Relaxed structures: P-3m1 MgI2(0001) on P-62m CaAgAs(10-10)

2 cells of MgI2(0001) on 1 of CaAgAs(10-10), with [11-20] along [0001]; the film is strained by +2.6% and −0.2% in the plane and −0.4% along its normal. The learned potential PET-MAD placed the film on the substrate, for up to three pairs of terminations. DFT then relaxed up to 6 Å on each side of the interface, with the rest of the substrate held and the rest of the film rigid, and the same atoms of each slab alone.

The interface (12 Ag, 12 As, 12 Ca, 12 I and 6 Mg atoms), relaxed in r2SCAN+rVV10:
54
Lattice="4.2642 0 0 0 7.1804 0 0 0 57.6" pbc="T T F"
Ca 4.262 1.94 7.226
As 2.13 0.12 7.616
Ag 2.128 4.766 8.355
As 4.262 3.612 9.645
Ca 4.262 6.623 9.649
Ag 2.131 1.835 9.722
Ag 2.132 4.492 11.265
As 2.131 0.01 11.785
Ca 0 2.104 12.253
Ca 0 5.695 13.324
As 2.132 3.59 13.825
Ag 2.132 0.896 14.346
As 0 0 15.898
Ca 0 2.971 15.898
Ag 2.132 5.388 15.898
Ag 2.132 0.896 17.449
As 2.132 3.59 17.97
Ca 0 5.695 18.471
Ca 0 2.104 19.543
As 2.132 0 20.043
Ag 2.132 4.486 20.564
Ag 2.132 1.798 22.116
As 0 3.59 22.116
Ca 0 6.562 22.116
Ag 2.132 4.486 23.668
As 2.132 0 24.189
Ca 0 2.104 24.689
Ca 4.263 5.684 25.774
As 2.131 3.586 26.247
Ag 2.131 0.87 26.75
Ag 2.129 5.404 28.319
Ca 4.261 2.997 28.366
As 4.262 7.177 28.399
Ag 2.129 1.131 29.678
As 2.127 3.675 30.384
Ca 4.26 5.503 30.818
I 4.245 2.991 33.546
I 2.112 6.65 33.47
Mg 2.111 4.17 35.127
Mg 4.245 0.711 35.271
I 4.243 5.437 36.777
I 2.112 1.832 36.91
I 4.235 3.016 40.37
I 2.103 6.606 40.37
Mg 4.236 0.622 42.022
Mg 2.104 4.212 42.022
I 2.104 1.821 43.671
I 4.236 5.411 43.671
I 4.229 3.004 47.191
I 2.097 6.595 47.191
Mg 4.229 0.609 48.835
Mg 2.096 4.2 48.835
I 2.099 1.806 50.472
I 4.231 5.396 50.472

The strained slab of P-3m1 MgI2(0001) alone (12 I and 6 Mg atoms), relaxed in r2SCAN+rVV10:
18
Lattice="4.2642 0 0 0 7.1804 0 0 0 30.24" pbc="T T F"
I 4.224 3.055 6.671
I 2.088 6.645 6.668
Mg 4.221 0.664 8.309
Mg 2.092 4.255 8.31
I 2.087 1.856 9.956
I 4.224 5.449 9.957
I 4.225 3.031 13.47
I 2.093 6.621 13.47
Mg 4.226 0.636 15.121
Mg 2.094 4.226 15.121
I 2.094 1.835 16.771
I 4.226 5.425 16.771
I 4.219 3.019 20.29
I 2.087 6.609 20.29
Mg 4.219 0.624 21.935
Mg 2.087 4.214 21.935
I 2.088 1.821 23.572
I 4.221 5.411 23.572

The interface (12 Ag, 12 As, 12 Ca, 12 I and 6 Mg atoms), relaxed in r2SCAN+rVV10:
54
Lattice="4.2642 0 0 0 7.1804 0 0 0 56" pbc="T T F"
As 0.001 0.005 6.642
Ca 4.263 2.899 6.73
Ag 2.132 5.588 6.899
Ag 2.127 0.902 8.192
As 2.132 3.571 8.644
Ca 4.263 5.732 9.244
Ca 4.263 2.072 10.287
As 2.131 7.178 10.808
Ag 2.132 4.486 11.296
Ag 2.132 1.798 12.848
As 0 3.59 12.848
Ca 0 6.562 12.848
Ag 2.132 4.486 14.399
As 2.132 0 14.921
Ca 0 2.104 15.421
Ca 0 5.695 16.493
As 2.132 3.59 16.993
Ag 2.132 0.896 17.514
As 0 0 19.066
Ca 0 2.971 19.066
Ag 2.132 5.388 19.066
Ag 2.132 0.896 20.618
As 2.132 3.59 21.139
Ca 0 5.695 21.639
Ca 0 2.104 22.711
As 2.132 0 23.212
Ag 2.132 4.486 23.733
As 0.001 3.614 25.227
Ag 2.133 1.812 25.256
Ca 0 6.573 25.291
Ag 2.133 4.5 26.806
As 2.133 7.174 27.374
Ca 0.001 2.238 27.794
Ca 0.001 5.608 28.998
As 2.133 3.695 29.358
Ag 2.133 1.157 29.718
I 2.135 0.183 32.528
I 0.002 3.762 32.601
Mg 2.134 4.903 34.207
Mg 0.003 1.421 34.25
I 0.003 6.18 35.833
I 2.135 2.548 35.916
I 2.138 0.151 39.39
I 0.006 3.741 39.39
Mg 0.006 1.347 41.041
Mg 2.139 4.937 41.041
I 2.139 2.546 42.691
I 0.007 6.136 42.691
I 2.132 0.14 46.21
I 0 3.73 46.21
Mg 4.264 1.335 47.855
Mg 2.132 4.925 47.855
I 2.134 2.531 49.492
I 0.001 6.122 49.492

The interface (12 Ag, 12 As, 12 Ca, 12 I and 6 Mg atoms), relaxed in r2SCAN+rVV10:
54
Lattice="4.2642 0 0 0 7.1804 0 0 0 57.6" pbc="T T F"
Ag 2.128 1.228 7.285
As 2.134 3.754 7.514
Ca 0.002 5.638 7.881
Ca 4.261 2.271 9.111
As 2.131 7.157 9.556
Ag 2.128 4.495 10.109
Ag 2.133 1.818 11.635
Ca 4.263 6.577 11.615
As 4.264 3.613 11.69
Ag 2.132 4.486 13.165
As 2.132 0 13.686
Ca 0 2.104 14.186
Ca 0 5.695 15.258
As 2.132 3.59 15.758
Ag 2.132 0.896 16.279
As 0 0 17.831
Ca 0 2.971 17.831
Ag 2.132 5.388 17.831
Ag 2.132 0.896 19.383
As 2.132 3.59 19.904
Ca 0 5.695 20.405
Ca 0 2.104 21.476
As 2.132 0 21.977
Ag 2.132 4.486 22.498
Ag 2.132 1.798 24.05
As 0 3.59 24.05
Ca 0 6.562 24.05
Ag 2.132 4.486 25.601
As 2.13 7.176 26.082
Ca 4.262 2.069 26.623
Ca 4.261 5.724 27.676
As 2.128 3.562 28.259
Ag 2.128 0.912 28.7
Ag 2.127 5.609 29.982
As 4.258 0.046 30.224
Ca 4.26 2.916 30.187
I 4.218 2.994 33.5
I 2.091 6.542 33.509
Mg 4.221 0.503 35.115
Mg 2.086 4.234 35.206
I 2.087 1.775 36.751
I 4.218 5.348 36.867
I 4.207 2.906 40.332
I 2.074 6.496 40.332
Mg 4.207 0.512 41.983
Mg 2.075 4.102 41.983
I 2.075 1.711 43.633
I 4.207 5.301 43.633
I 4.2 2.894 47.152
I 2.068 6.485 47.152
Mg 4.2 0.499 48.797
Mg 2.068 4.09 48.797
I 2.07 1.696 50.433
I 4.202 5.286 50.433
